Relaxed structures: amorphous Al0.6Si0.4N1.13 on 4H-SiC

The learned potential PET-MAD made the insulator by melting and quenching. DFT then relaxed each cell, the stacks only partly.

A periodic stack with two interfaces, and hydrogen caps where the channel is cut (Al36C120H24N76Si144), relaxed in r2SCAN:
400
Lattice="9.2284 5.328 0 -9.2284 5.328 0 0 0 45.1866" pbc="T T T"
Si 1.548 2.664 0.041
Si -1.557 7.987 0.028
Si 1.538 8.014 0.038
Si 3.05 5.348 0.084
Si 6.108 5.311 0.074
Si -4.625 7.974 0.056
C -1.553 4.429 0.504
C -0.003 1.777 0.636
C -4.607 4.439 0.601
C 7.669 4.444 0.628
C -7.72 4.46 0.591
C -6.145 7.073 0.636
C -3.08 7.093 0.629
C -0.006 7.12 0.629
C 6.141 7.104 0.577
C 4.584 4.434 0.658
C 1.525 4.452 0.663
C 3.062 7.123 0.664
Si -3.075 1.781 2.494
Si -0.001 1.775 2.509
Si -7.695 4.447 2.504
Si -4.605 4.442 2.488
Si -1.543 4.434 2.457
Si 1.532 4.443 2.529
Si 4.609 4.438 2.542
Si 7.689 4.441 2.522
Si -6.147 7.09 2.516
Si -3.077 7.095 2.51
Si -0.001 7.107 2.518
Si 3.072 7.109 2.533
C -1.538 0.888 3.142
C 1.538 0.888 3.142
C -6.152 3.552 3.142
C -3.076 3.552 3.142
C 0 3.552 3.142
C 3.076 3.552 3.142
C 6.152 3.552 3.142
C -4.614 6.216 3.142
C -1.538 6.216 3.142
C 1.538 6.216 3.142
C 4.614 6.216 3.142
C 0 8.88 3.142
Si -1.538 0.888 5.036
Si 1.538 0.888 5.036
Si -6.152 3.552 5.036
Si -3.076 3.552 5.036
Si 0 3.552 5.036
Si 3.076 3.552 5.036
Si 6.152 3.552 5.036
Si -4.614 6.216 5.036
Si -1.538 6.216 5.036
Si 1.538 6.216 5.036
Si 4.614 6.216 5.036
Si 0 8.88 5.036
C -3.076 1.776 5.666
C 0 1.776 5.666
C 3.076 1.776 5.666
C -7.69 4.44 5.666
C -4.614 4.44 5.666
C -1.538 4.44 5.666
C 1.538 4.44 5.666
C 4.614 4.44 5.666
C 7.69 4.44 5.666
C -3.076 7.104 5.666
C 0 7.104 5.666
C 3.076 7.104 5.666
Si -3.076 1.776 7.554
Si 0 1.776 7.554
Si 3.076 1.776 7.554
Si -7.69 4.44 7.554
Si -4.614 4.44 7.554
Si -1.538 4.44 7.554
Si 1.538 4.44 7.554
Si 4.614 4.44 7.554
Si 7.69 4.44 7.554
Si -3.076 7.104 7.554
Si 0 7.104 7.554
Si 3.076 7.104 7.554
C 0 0 8.178
C -4.614 2.664 8.178
C -1.538 2.664 8.178
C 1.538 2.664 8.178
C 4.614 2.664 8.178
C -6.152 5.328 8.178
C -3.076 5.328 8.178
C 0 5.328 8.178
C 3.076 5.328 8.178
C 6.152 5.328 8.178
C -1.538 7.992 8.178
C 1.538 7.992 8.178
Si 0 0 10.071
Si -4.614 2.664 10.071
Si -1.538 2.664 10.071
Si 1.538 2.664 10.071
Si 4.614 2.664 10.071
Si -6.152 5.328 10.071
Si -3.076 5.328 10.071
Si 0 5.328 10.071
Si 3.076 5.328 10.071
Si 6.152 5.328 10.071
Si -1.538 7.992 10.071
Si 1.538 7.992 10.071
C -3.076 1.776 10.702
C 0 1.776 10.702
C 3.076 1.776 10.702
C -7.69 4.44 10.702
C -4.614 4.44 10.702
C -1.538 4.44 10.702
C 1.538 4.44 10.702
C 4.614 4.44 10.702
C 7.69 4.44 10.702
C -3.076 7.104 10.702
C 0 7.104 10.702
C 3.076 7.104 10.702
H -3.076 1.776 11.772
H 0 1.776 11.772
H 3.076 1.776 11.772
H -7.69 4.44 11.772
H -4.614 4.44 11.772
H -1.538 4.44 11.772
H 1.538 4.44 11.772
H 4.614 4.44 11.772
H 7.69 4.44 11.772
H -3.076 7.104 11.772
H 0 7.104 11.772
H 3.076 7.104 11.772
H -3.076 1.776 15.632
H 0 1.776 15.632
H 3.076 1.776 15.632
H -7.69 4.44 15.632
H -4.614 4.44 15.632
H -1.538 4.44 15.632
H 1.538 4.44 15.632
H 4.614 4.44 15.632
H 7.69 4.44 15.632
H -3.076 7.104 15.632
H 0 7.104 15.632
H 3.076 7.104 15.632
C -3.076 1.776 16.702
C 0 1.776 16.702
C 3.076 1.776 16.702
C -7.69 4.44 16.702
C -4.614 4.44 16.702
C -1.538 4.44 16.702
C 1.538 4.44 16.702
C 4.614 4.44 16.702
C 7.69 4.44 16.702
C -3.076 7.104 16.702
C 0 7.104 16.702
C 3.076 7.104 16.702
Si 0 0 17.333
Si -4.614 2.664 17.333
Si -1.538 2.664 17.333
Si 1.538 2.664 17.333
Si 4.614 2.664 17.333
Si -6.152 5.328 17.333
Si -3.076 5.328 17.333
Si 0 5.328 17.333
Si 3.076 5.328 17.333
Si 6.152 5.328 17.333
Si -1.538 7.992 17.333
Si 1.538 7.992 17.333
C 0 0 19.227
C -4.614 2.664 19.227
C -1.538 2.664 19.227
C 1.538 2.664 19.227
C 4.614 2.664 19.227
C -6.152 5.328 19.227
C -3.076 5.328 19.227
C 0 5.328 19.227
C 3.076 5.328 19.227
C 6.152 5.328 19.227
C -1.538 7.992 19.227
C 1.538 7.992 19.227
Si -3.076 1.776 19.85
Si 0 1.776 19.85
Si 3.076 1.776 19.85
Si -7.69 4.44 19.85
Si -4.614 4.44 19.85
Si -1.538 4.44 19.85
Si 1.538 4.44 19.85
Si 4.614 4.44 19.85
Si 7.69 4.44 19.85
Si -3.076 7.104 19.85
Si 0 7.104 19.85
Si 3.076 7.104 19.85
C -3.076 1.776 21.738
C 0 1.776 21.738
C 3.076 1.776 21.738
C -7.69 4.44 21.738
C -4.614 4.44 21.738
C -1.538 4.44 21.738
C 1.538 4.44 21.738
C 4.614 4.44 21.738
C 7.69 4.44 21.738
C -3.076 7.104 21.738
C 0 7.104 21.738
C 3.076 7.104 21.738
Si -1.538 0.888 22.369
Si 1.538 0.888 22.369
Si -6.152 3.552 22.369
Si -3.076 3.552 22.369
Si 0 3.552 22.369
Si 3.076 3.552 22.369
Si 6.152 3.552 22.369
Si -4.614 6.216 22.369
Si -1.538 6.216 22.369
Si 1.538 6.216 22.369
Si 4.614 6.216 22.369
Si 0 8.88 22.369
C -1.538 0.888 24.262
C 1.538 0.888 24.262
C -6.152 3.552 24.262
C -3.076 3.552 24.262
C 0 3.552 24.262
C 3.076 3.552 24.262
C 6.152 3.552 24.262
C -4.614 6.216 24.262
C -1.538 6.216 24.262
C 1.538 6.216 24.262
C 4.614 6.216 24.262
C 0 8.88 24.262
Si -3.073 1.773 24.882
Si 0.013 1.778 24.928
Si 3.066 1.78 24.912
Si -7.689 4.439 24.903
Si -4.618 4.44 24.885
Si -1.534 4.436 24.863
Si 1.542 4.429 24.927
Si 4.619 4.433 24.869
Si -3.074 7.105 24.889
Si 0.002 7.104 24.892
Si 3.072 7.099 24.892
Si -1.532 9.769 24.877
C -1.525 4.426 26.703
C 4.637 4.415 26.738
C -1.518 9.775 26.745
C 3.058 1.787 26.825
C -7.679 4.436 26.812
C -4.62 4.442 26.775
C -3.069 7.106 26.776
C 0.008 7.106 26.774
C 3.078 7.087 26.785
C 6.161 7.091 26.78
C 0.03 1.774 26.855
C 1.558 4.424 26.856
Si 6.173 5.296 27.317
Si -1.514 2.672 27.395
Si -6.151 5.343 27.397
Si -3.046 5.325 27.364
Si -0.011 5.315 27.376
Si 3.127 5.298 27.429
Si -4.605 7.979 27.393
Si -1.538 8.005 27.41
Si 1.544 7.978 27.422
Si 4.615 7.982 27.378
Si 0.007 10.645 27.47
Si 1.532 2.674 27.622
N -1.601 2.784 29.117
N 4.481 2.765 29.136
N -3.012 5.202 29.058
N 6.217 5.213 29.143
N -0.22 5.334 29.074
N 3.425 5.35 29.129
N 4.618 7.979 29.143
N -1.457 8.138 29.116
N -6.117 5.426 29.207
N 1.565 7.935 29.211
N -0.04 10.481 29.195
N 1.678 2.591 29.425
Si -1.589 4.45 29.634
Al -3.015 1.79 29.739
Al -4.485 4.449 29.744
Al -0.106 7.053 29.729
Si 4.682 4.372 29.75
Al 3.119 7.022 29.819
Si -6.054 7.149 29.841
Si -1.478 9.721 29.765
Al 1.484 9.749 29.981
Al 0.833 3.317 30.999
N -1.442 4.348 31.331
N -4.548 4.333 31.544
N 4.829 4.334 31.516
N 7.59 4.514 31.458
N -5.735 6.924 31.539
N -0.131 7.037 31.59
N 6.171 7.012 31.594
N 3.124 6.844 31.663
N -7.339 4.387 31.808
N 1.45 4.86 31.776
Si -5.903 5.243 31.801
Si 6.254 5.345 32.143
Si -1.489 5.828 32.227
Si 1.428 6.551 32.167
N -2.62 7.038 32.159
Al -1.565 2.756 32.331
Al 3.254 4.974 32.297
Al 4.597 7.988 32.335
Al -4.241 7.738 32.434
Al -1.279 8.327 32.426
N 0.273 2.521 32.705
Al 0.792 4.165 33.544
Al 2.129 8.793 33.531
N -0.913 5.375 33.838
N 6.237 5.394 33.827
N 1.446 7.048 33.808
N 3.888 8.398 33.932
N -2.291 2.931 33.987
N 2.631 4.455 33.973
N 4.938 2.866 34.223
N -1.048 8.493 34.303
N -7.653 4.836 34.659
Al 0.582 1.852 34.768
Al 6.438 3.75 34.832
Si 6.752 6.741 34.755
Al -0.139 6.893 34.753
Si -1.498 4.087 34.949
Si 3.492 3.323 34.981
N 2.495 1.883 35.3
Al -0.066 9.747 35.347
N 0.12 3.578 35.396
Al 2.387 5.766 35.359
N -0.926 0.858 35.522
Si -6.377 5.57 35.451
Si -5.01 2.908 35.56
N 5.582 7.141 35.963
N -5.14 4.643 36.139
N 0.717 6.168 36.315
N 3.454 4.425 36.351
N 3.115 7.218 36.459
N -2.12 4.518 36.559
N 6.883 4.167 36.691
N 0.499 8.756 36.908
Al -0.14 4.691 36.986
Al -3.804 5.53 37.127
Al 4.534 5.811 37.249
Al 7.357 5.97 37.245
Si 1.562 7.429 37.243
N -4.252 7.274 37.268
Al 3.444 3.07 37.72
Al -2.871 3.147 37.918
Si -3.274 8.502 37.85
Si -0.814 9.173 37.866
N 5.935 6.676 38.345
N 8.559 5.405 38.508
N 4.774 4.221 38.56
N 2.052 2.434 38.726
N -1.816 8.065 38.723
N -3.673 4.634 38.824
N -0.082 4.669 38.858
N 1.898 7.083 38.896
Al 0.283 2.831 39.392
N -1.788 2.903 39.639
Al -1.852 4.781 39.669
Al 0.566 6.098 39.874
Al -5.053 4.748 40.048
Si 6.352 6.836 40.037
Al 4.624 4.274 40.348
Al 8.936 5.42 40.286
Si 2.916 7.159 40.328
Si 2.564 2.081 40.351
Si -1.654 8.027 40.427
N 4.604 6.319 40.745
N -5.419 6.293 40.836
N -1.301 6.289 40.779
N 0.824 1.635 40.851
N -0.266 8.95 40.881
N 3.08 3.583 41.036
N 3.269 8.746 40.988
N 7.333 5.98 41.126
N 1.758 6.293 41.245
N -3.133 8.623 41.154
Al 0.392 1.881 42.64
Al -4.769 6.239 42.596
Si -6.053 3.561 42.735
Al -1.525 6.12 42.656
Al 4.54 6.278 42.663
Al 0.003 8.921 42.66
Al 2.982 3.598 42.798
Si 7.451 6.082 42.786
Si -3.122 8.754 42.816
Si 1.541 6.239 42.87
N -3.139 5.541 43.297
N -1.41 2.308 43.362
N -6.076 5.132 43.412
N 6.04 5.199 43.433
N 9.012 5.339 43.361
N 0.086 5.572 43.441
N 4.423 7.92 43.436
N -1.603 8.047 43.425
N 1.595 8.017 43.397
N 4.623 2.734 43.47
N 3.004 5.401 43.491
N 1.648 2.692 43.56
Si -3.105 5.332 45.019
Si -1.519 2.628 45.059
Si -6.153 5.297 45.132
Si -0.036 0.027 45.157
Si -4.633 2.674 45.154
Si 0.004 5.335 45.158

A periodic stack with two interfaces, and hydrogen caps where the channel is cut (Al36C120H24N76Si144), relaxed in r2SCAN:
400
Lattice="9.2284 5.328 0 -9.2284 5.328 0 0 0 45.3658" pbc="T T T"
Si 0.052 0.031 0.033
Si -1.548 2.657 0.017
Si 1.555 8.014 0.042
Si -6.114 5.372 0.053
Si -3.044 5.351 0.071
C 4.614 4.473 0.535
C 7.697 4.489 0.546
C 0.026 1.801 0.61
C 3.094 1.824 0.642
C -4.595 4.458 0.64
C 1.55 4.458 0.596
C -3.023 7.142 0.629
C 0.023 7.103 0.633
C 3.082 7.123 0.636
C 6.138 7.092 0.579
C -1.532 4.431 0.657
C -7.663 4.468 0.651
Si 0.007 1.78 2.513
Si 3.078 1.791 2.517
Si -7.685 4.445 2.531
Si -4.61 4.439 2.523
Si -1.538 4.437 2.524
Si 1.543 4.441 2.495
Si 4.617 4.45 2.469
Si 7.685 4.451 2.482
Si -3.061 7.111 2.513
Si 0.003 7.097 2.51
Si 3.077 7.103 2.514
Si 6.146 7.094 2.485
C -1.538 0.888 3.142
C 1.538 0.888 3.142
C -6.152 3.552 3.142
C -3.076 3.552 3.142
C 0 3.552 3.142
C 3.076 3.552 3.142
C 6.152 3.552 3.142
C -4.614 6.216 3.142
C -1.538 6.216 3.142
C 1.538 6.216 3.142
C 4.614 6.216 3.142
C 0 8.88 3.142
Si -1.538 0.888 5.036
Si 1.538 0.888 5.036
Si -6.152 3.552 5.036
Si -3.076 3.552 5.036
Si 0 3.552 5.036
Si 3.076 3.552 5.036
Si 6.152 3.552 5.036
Si -4.614 6.216 5.036
Si -1.538 6.216 5.036
Si 1.538 6.216 5.036
Si 4.614 6.216 5.036
Si 0 8.88 5.036
C -3.076 1.776 5.666
C 0 1.776 5.666
C 3.076 1.776 5.666
C -7.69 4.44 5.666
C -4.614 4.44 5.666
C -1.538 4.44 5.666
C 1.538 4.44 5.666
C 4.614 4.44 5.666
C 7.69 4.44 5.666
C -3.076 7.104 5.666
C 0 7.104 5.666
C 3.076 7.104 5.666
Si -3.076 1.776 7.554
Si 0 1.776 7.554
Si 3.076 1.776 7.554
Si -7.69 4.44 7.554
Si -4.614 4.44 7.554
Si -1.538 4.44 7.554
Si 1.538 4.44 7.554
Si 4.614 4.44 7.554
Si 7.69 4.44 7.554
Si -3.076 7.104 7.554
Si 0 7.104 7.554
Si 3.076 7.104 7.554
C 0 0 8.178
C -4.614 2.664 8.178
C -1.538 2.664 8.178
C 1.538 2.664 8.178
C 4.614 2.664 8.178
C -6.152 5.328 8.178
C -3.076 5.328 8.178
C 0 5.328 8.178
C 3.076 5.328 8.178
C 6.152 5.328 8.178
C -1.538 7.992 8.178
C 1.538 7.992 8.178
Si 0 0 10.071
Si -4.614 2.664 10.071
Si -1.538 2.664 10.071
Si 1.538 2.664 10.071
Si 4.614 2.664 10.071
Si -6.152 5.328 10.071
Si -3.076 5.328 10.071
Si 0 5.328 10.071
Si 3.076 5.328 10.071
Si 6.152 5.328 10.071
Si -1.538 7.992 10.071
Si 1.538 7.992 10.071
C -3.076 1.776 10.702
C 0 1.776 10.702
C 3.076 1.776 10.702
C -7.69 4.44 10.702
C -4.614 4.44 10.702
C -1.538 4.44 10.702
C 1.538 4.44 10.702
C 4.614 4.44 10.702
C 7.69 4.44 10.702
C -3.076 7.104 10.702
C 0 7.104 10.702
C 3.076 7.104 10.702
H -3.076 1.776 11.772
H 0 1.776 11.772
H 3.076 1.776 11.772
H -7.69 4.44 11.772
H -4.614 4.44 11.772
H -1.538 4.44 11.772
H 1.538 4.44 11.772
H 4.614 4.44 11.772
H 7.69 4.44 11.772
H -3.076 7.104 11.772
H 0 7.104 11.772
H 3.076 7.104 11.772
H -3.076 1.776 15.632
H 0 1.776 15.632
H 3.076 1.776 15.632
H -7.69 4.44 15.632
H -4.614 4.44 15.632
H -1.538 4.44 15.632
H 1.538 4.44 15.632
H 4.614 4.44 15.632
H 7.69 4.44 15.632
H -3.076 7.104 15.632
H 0 7.104 15.632
H 3.076 7.104 15.632
C -3.076 1.776 16.702
C 0 1.776 16.702
C 3.076 1.776 16.702
C -7.69 4.44 16.702
C -4.614 4.44 16.702
C -1.538 4.44 16.702
C 1.538 4.44 16.702
C 4.614 4.44 16.702
C 7.69 4.44 16.702
C -3.076 7.104 16.702
C 0 7.104 16.702
C 3.076 7.104 16.702
Si 0 0 17.333
Si -4.614 2.664 17.333
Si -1.538 2.664 17.333
Si 1.538 2.664 17.333
Si 4.614 2.664 17.333
Si -6.152 5.328 17.333
Si -3.076 5.328 17.333
Si 0 5.328 17.333
Si 3.076 5.328 17.333
Si 6.152 5.328 17.333
Si -1.538 7.992 17.333
Si 1.538 7.992 17.333
C 0 0 19.227
C -4.614 2.664 19.227
C -1.538 2.664 19.227
C 1.538 2.664 19.227
C 4.614 2.664 19.227
C -6.152 5.328 19.227
C -3.076 5.328 19.227
C 0 5.328 19.227
C 3.076 5.328 19.227
C 6.152 5.328 19.227
C -1.538 7.992 19.227
C 1.538 7.992 19.227
Si -3.076 1.776 19.85
Si 0 1.776 19.85
Si 3.076 1.776 19.85
Si -7.69 4.44 19.85
Si -4.614 4.44 19.85
Si -1.538 4.44 19.85
Si 1.538 4.44 19.85
Si 4.614 4.44 19.85
Si 7.69 4.44 19.85
Si -3.076 7.104 19.85
Si 0 7.104 19.85
Si 3.076 7.104 19.85
C -3.076 1.776 21.738
C 0 1.776 21.738
C 3.076 1.776 21.738
C -7.69 4.44 21.738
C -4.614 4.44 21.738
C -1.538 4.44 21.738
C 1.538 4.44 21.738
C 4.614 4.44 21.738
C 7.69 4.44 21.738
C -3.076 7.104 21.738
C 0 7.104 21.738
C 3.076 7.104 21.738
Si -1.538 0.888 22.369
Si 1.538 0.888 22.369
Si -6.152 3.552 22.369
Si -3.076 3.552 22.369
Si 0 3.552 22.369
Si 3.076 3.552 22.369
Si 6.152 3.552 22.369
Si -4.614 6.216 22.369
Si -1.538 6.216 22.369
Si 1.538 6.216 22.369
Si 4.614 6.216 22.369
Si 0 8.88 22.369
C -1.538 0.888 24.262
C 1.538 0.888 24.262
C -6.152 3.552 24.262
C -3.076 3.552 24.262
C 0 3.552 24.262
C 3.076 3.552 24.262
C 6.152 3.552 24.262
C -4.614 6.216 24.262
C -1.538 6.216 24.262
C 1.538 6.216 24.262
C 4.614 6.216 24.262
C 0 8.88 24.262
Si -0.01 1.767 24.907
Si -4.623 4.437 24.897
Si -1.532 4.433 24.894
Si 1.536 4.43 24.902
Si 4.616 4.43 24.875
Si -6.156 7.099 24.927
Si -3.073 7.107 24.862
Si 0 7.098 24.884
Si 3.08 7.099 24.906
Si 6.143 7.095 24.899
Si -1.534 9.763 24.884
Si 1.533 9.767 24.912
C -3.065 7.11 26.726
C -0.06 1.737 26.808
C -4.628 4.436 26.777
C -1.539 4.418 26.784
C 1.53 4.399 26.802
C 4.623 4.388 26.752
C -0.002 7.075 26.771
C 3.082 7.068 26.806
C 6.113 7.056 26.816
C -1.54 9.737 26.797
C 1.513 9.747 26.794
C -6.173 7.084 26.861
Si -3.082 5.352 27.33
Si -1.607 2.65 27.438
Si 1.463 2.606 27.447
Si -4.642 2.679 27.444
Si 6.137 5.25 27.369
Si 0.004 5.308 27.433
Si 3.105 5.263 27.409
Si -4.594 7.942 27.426
Si -1.517 7.959 27.36
Si 1.54 7.958 27.422
Si -6.179 5.287 27.504
Si -0.026 10.619 27.485
N -3.042 5.548 29.016
N 3.251 4.962 29.112
N 1.535 7.869 29.13
N 1.224 2.565 29.201
N -1.892 2.698 29.18
N -4.587 2.788 29.21
N 6.141 5.08 29.235
N -6.318 5.179 29.194
N 0.174 5.39 29.176
N -4.289 7.989 29.168
N -1.449 7.967 29.22
N 9.055 5.286 29.269
Al -3.166 3.99 29.848
Al 1.648 4.364 29.771
Al 5.901 6.848 29.836
Si -2.976 7.027 29.795
Si 0.25 7.015 29.839
Si 4.587 4.194 29.854
Al -7.67 6.102 29.945
Si -1.498 9.704 29.88
Al 2.966 8.8 29.95
Al -0.383 2.843 30.195
N -2.669 6.875 31.439
N 1.395 3.921 31.512
N 4.35 4.216 31.526
N 0.297 7.133 31.503
N -2.754 4.059 31.631
N 5.795 6.804 31.613
N -1.507 9.6 31.639
N -0.749 2.039 31.819
N 2.82 8.853 31.805
N -7.671 6.051 31.887
Al -0.227 0.246 32.149
Al -1.261 7.71 32.188
Si 2.812 4.276 32.338
Si -2.378 2.537 32.365
Si -3.104 5.513 32.398
N -4.851 5.945 32.467
Al 1.824 7.434 32.472
Al 0.956 2.531 32.641
Si -6.367 5.021 32.596
Al 4.75 5.74 32.552
N 2.906 5.88 33.006
Si 7.031 4.525 33.533
Si -5.078 7.221 33.544
N 2.888 2.984 33.569
N 8.604 5.172 33.945
N -2.194 5.522 33.898
N -1.851 8.206 34.003
N -2.355 2.515 34.118
N 5.669 5.3 34.102
N 1.229 7.731 34.225
N 0.292 2.946 34.346
N -6.488 5.073 34.362
Al -1.335 4.045 34.687
Al -0.786 1.503 34.773
Al 2.392 6.256 34.796
Al -0.173 8.781 34.783
Si -2.52 6.84 34.96
N -4.315 6.911 35.039
Al 5.546 6.917 35.085
Al 2.309 8.842 35.247
Al 1.902 3.174 35.257
N 3.71 7.527 35.385
Si -5.663 5.84 35.683
N 1.989 4.885 35.903
N 2.419 1.64 36.408
N -1.636 6.846 36.42
N -0.942 1.24 36.548
N -1.449 4.077 36.544
N 0.582 9.094 36.498
N -5.237 4.561 36.787
N -3.429 2.031 37.001
Si 4.164 8.109 36.952
Si -1.734 2.553 37.321
Al -8.983 5.447 37.26
Si -1.618 5.47 37.528
Al -0.398 7.774 37.497
Al 1.442 4.967 37.581
Si 2.239 1.832 38.111
N 3.433 7.213 38.217
Al -4.639 5.328 38.386
N 0.03 5.955 38.353
Al 5.022 6.212 38.386
N 5.044 4.359 38.493
N 1.883 3.48 38.638
N -2.857 5.518 38.686
N 0.924 0.88 38.801
N -1.247 8.668 38.888
N -1.322 2.807 38.954
N -5.56 6.938 39.077
Si 6.393 3.805 39.257
Al 3.671 3.504 39.524
N -5.511 4.418 39.727
Al 0.386 2.688 39.757
Al 3.645 7.986 39.902
N 5.501 6.838 40.102
Al 0.047 5.494 40.224
Si -2.203 2.333 40.35
Al -2.874 5.401 40.537
Al -8.792 5.454 40.513
Si -5.784 5.866 40.531
Si -1.161 8.19 40.629
N -2.733 8.834 40.899
N -0.939 1.325 41.101
N 0.7 4.029 41.14
N -1.247 6.488 41.063
N -2.478 3.75 41.3
N 3.853 4.164 41.284
N -7.281 6.187 41.328
N 3.018 7.086 41.342
N 0.136 9.07 41.282
Al 4.453 5.935 41.393
N -4.363 6.176 41.422
Al 5.463 3.726 42.428
Al 2.304 4.231 42.374
Al -1.481 0.858 42.834
Al -0.242 3.559 42.755
Al -3.182 3.525 42.97
Si -7.473 6.318 43.002
Al -1.386 6.302 42.973
Si 2.975 7.286 43.013
Si 0.221 8.898 42.991
Si -4.531 6.263 43.084
N 6.185 5.264 43.337
N 1.47 2.674 43.506
N -1.614 2.58 43.641
N -0.148 5.176 43.63
N -8.999 5.345 43.569
N 2.924 5.59 43.565
N -4.45 7.874 43.641
N 4.486 8.022 43.6
N -1.202 8.059 43.59
N -3.096 5.38 43.659
N -6.058 5.611 43.694
N 1.602 8.133 43.661
Si 6.122 5.339 45.15
Si -4.631 2.678 45.339
Si 1.559 2.71 45.33
Si 4.657 2.69 45.35
Si -0.001 5.311 45.322
Si 3.054 5.374 45.28
Si -1.466 8.034 45.33
